Relaxed surfaces of Li2HfCl6 (P-31m)

Miller indices refer to the conventional cell with roughly a = 6.3 Å, c = 5.9 Å. A slab's termination, or an adsorbate's site, needn't be the most stable one. Unless it was free, the lattice is the bulk crystal's, which may come from another functional.

A (10-11) slab (18 Cl, 3 Hf and 6 Li atoms), relaxed in r2SCAN+rVV10:
27
Lattice="6.2126 0 0 3.1063 7.828 0 0 0 27.2774" pbc="T T F"
Cl 4.168 0.663 7.432
Cl 4.268 7.137 8.67
Cl 2.055 2.661 9.317
Hf 3.086 0.486 9.464
Cl 7.215 6.068 9.982
Li 6.385 3.755 10.414
Cl 5.101 1.422 10.72
Li 3.139 6.949 10.756
Cl 4.088 4.699 11.418
Cl 2.004 0.259 11.886
Cl 7.283 3.57 12.694
Li 6.318 1.365 13.158
Cl 8.344 6.804 13.286
Hf 3.106 4.562 13.639
Cl 4.082 2.32 13.991
Li 6.107 7.759 14.119
Cl 5.142 5.554 14.583
Cl 1.102 1.037 15.392
Cl 2.125 4.425 15.86
Li 3.074 2.175 16.521
Cl 7.324 7.702 16.557
Li 6.041 5.369 16.864
Cl 5.21 3.056 17.295
Hf 6.233 0.81 17.813
Cl 4.157 6.463 17.96
Cl 1.945 1.987 18.608
Cl 5.151 0.633 19.845

A (20-21) slab (30 Cl, 5 Hf and 10 Li atoms), relaxed in r2SCAN+rVV10 with the first 21 atoms held:
45
Lattice="6.2126 0 0 3.1063 12.5803 0 0 0 29.0828" pbc="T T F"
Cl 2.097 3.355 11.856
Hf 3.106 7.978 12.11
Cl 1.009 0.021 12.363
Li 6.213 4.641 12.515
Cl 5.125 9.242 12.708
Cl 4.115 5.967 13.092
Cl 5.203 2.549 13.56
Cl 7.301 11.854 13.943
Li 3.106 3.874 14.136
Cl 2.097 8.495 14.288
Hf 6.213 0.538 14.541
Cl 7.222 5.161 14.795
Li 6.213 9.781 14.947
Cl 2.018 1.802 15.139
Cl 4.115 11.106 15.523
Cl 5.203 7.689 15.991
Cl 4.194 4.413 16.375
Li 3.106 9.014 16.568
Cl 5.203 1.054 16.719
Hf 6.213 5.677 16.973
Cl 7.222 10.3 17.227
Cl 4.102 2.438 7.463
Cl 1.973 4.852 8.697
Cl 1.108 1.442 9.027
Hf 3.005 2.813 9.472
Li 6.157 6.025 9.587
Cl 4.152 7.442 9.964
Cl 5.111 3.995 10.359
Cl 4.072 0.792 10.561
Li 6.197 1.828 11.081
Cl 8.292 9.912 11.056
Cl 7.284 6.682 11.572
Li 6.404 11.324 11.734
Li 2.915 2.331 17.349
Cl 2.035 6.974 17.511
Cl 1.027 3.744 18.026
Li 3.122 11.828 18.002
Cl 2.141 0.283 18.522
Cl 4.208 9.66 18.724
Cl 5.167 6.213 19.118
Li 3.162 7.63 19.496
Hf 6.314 10.843 19.611
Cl 8.211 12.213 20.056
Cl 7.346 8.803 20.385
Cl 5.217 11.218 21.62

A (2-1-12) slab (30 Cl, 5 Hf and 10 Li atoms), relaxed in r2SCAN+rVV10:
45
Lattice="8.4218 0 0 0 10.7606 0 0 0 28.1772" pbc="T T F"
Cl 0.03 0 7.311
Cl 6.06 1.683 9.345
Cl 6.06 9.078 9.345
Hf 7.819 0 9.514
Cl 6.029 5.38 9.719
Cl 0.937 1.766 10.254
Cl 0.937 8.995 10.254
Li 5.31 1.779 11.521
Li 5.31 8.981 11.521
Cl 3.658 3.654 11.591
Cl 3.658 7.107 11.591
Cl 3.557 0 11.706
Hf 5.362 5.38 11.939
Li 1.166 3.385 12.012
Li 1.166 7.375 12.012
Cl 7.026 0 12.24
Cl 7.016 3.543 12.377
Cl 7.016 7.218 12.377
Cl 1.276 5.38 13.729
Cl 1.388 1.745 13.814
Cl 1.388 9.015 13.814
Hf 3.095 0 14.089
Li 7.305 1.638 14.089
Li 7.305 9.122 14.089
Cl 4.801 1.745 14.363
Cl 4.913 5.38 14.448
Cl 4.801 9.015 14.363
Cl 7.595 3.543 15.8
Cl 7.595 7.218 15.8
Cl 7.585 0 15.937
Li 5.024 3.385 16.165
Hf 0.827 5.38 16.239
Li 5.024 7.375 16.165
Cl 2.633 0 16.471
Cl 2.531 3.654 16.587
Cl 2.531 7.107 16.587
Li 0.879 1.779 16.656
Li 0.879 8.981 16.656
Cl 5.252 1.766 17.923
Cl 5.252 8.995 17.923
Cl 0.16 5.38 18.458
Hf 6.792 0 18.663
Cl 0.13 1.683 18.832
Cl 0.13 9.078 18.832
Cl 6.159 0 20.866

A (0001) slab (18 Cl, 3 Hf and 6 Li atoms), relaxed in r2SCAN+rVV10 with the first 17 atoms held:
27
Lattice="6.2126 0 0 -3.1063 5.3803 0 0 0 32.0577" pbc="T T F"
Cl 2.018 0 11.741
Cl -1.009 1.748 11.741
Cl 2.097 3.632 11.741
Li 3.106 1.793 13.186
Li 0 3.587 13.186
Cl 4.194 0 14.63
Cl 1.009 1.748 14.63
Cl -2.097 3.632 14.63
Hf 0 0 16.029
Cl 2.018 0 17.427
Cl -1.009 1.748 17.427
Cl 2.097 3.632 17.427
Li 3.106 1.793 18.872
Li 0 3.587 18.872
Cl 4.194 0 20.316
Cl 1.009 1.748 20.316
Cl -2.097 3.632 20.316
Cl 4.213 0.019 8.904
Cl 1.016 1.722 8.904
Cl 4.089 3.639 8.904
Li 3.106 1.793 10.089
Hf 0 0 10.188
Hf 0 0 21.87
Li 0 3.587 21.969
Cl -0.983 1.741 23.154
Cl 2.09 3.659 23.154
Cl -1.107 5.361 23.154

A (0001) slab (24 Cl, 4 Hf and 8 Li atoms), relaxed in r2SCAN+rVV10 with the first 10 atoms held:
36
Lattice="6.2126 0 0 -3.1063 5.3803 0 0 0 37.7436" pbc="T T F"
Hf 0 0 16.029
Cl 2.018 0 17.427
Cl -1.009 1.748 17.427
Cl 2.097 3.632 17.427
Li 3.106 1.793 18.872
Li 0 3.587 18.872
Cl 4.194 0 20.316
Cl 1.009 1.748 20.316
Cl -2.097 3.632 20.316
Hf 0 0 21.715
Cl 4.212 0.008 8.887
Cl 1.007 1.729 8.887
Cl 4.1 3.644 8.887
Li 3.106 1.793 10.11
Hf 0 0 10.163
Cl 2.02 0.069 11.723
Cl 5.143 1.715 11.723
Cl 2.155 3.596 11.723
Li 0 3.587 13.06
Li 3.106 1.793 13.333
Cl 0.984 1.759 14.627
Cl -2.075 3.649 14.627
Cl 1.091 5.352 14.627
Cl 2.015 0.028 23.117
Cl 5.181 1.731 23.117
Cl 2.123 3.621 23.117
Li 0 3.587 24.411
Li 3.106 1.793 24.684
Cl 0.951 1.784 26.021
Cl -2.037 3.665 26.021
Cl 1.086 5.312 26.021
Hf 0 0 27.581
Li 0 3.587 27.634
Cl -0.994 1.736 28.856
Cl 2.099 3.651 28.856
Cl -1.106 5.373 28.856
